Relaxed structures: Nb2CSe2

In Nb2CSe2, every C atom was replaced by Si or Ge. Each began in the structure of Nb2CSe2, and the atoms and the lattice relaxed within its symmetry.

Nb2SiSe2 (R-3m), relaxed in rev-vdW-DF2 (VASP):
{"group": "R-3m", "cell": {"a": 3.585, "c": 27.037}, "sites": [["Nb", "6c", 0, 0, 0.3858], ["Se", "6c", 0, 0, 0.2193], ["Si", "3a", 0, 0, 0]]}

Nb2GeSe2 (R-3m), relaxed in rev-vdW-DF2 (VASP):
{"group": "R-3m", "cell": {"a": 3.625, "c": 27.162}, "sites": [["Ge", "3a", 0, 0, 0], ["Nb", "6c", 0, 0, 0.3877], ["Se", "6c", 0, 0, 0.219]]}
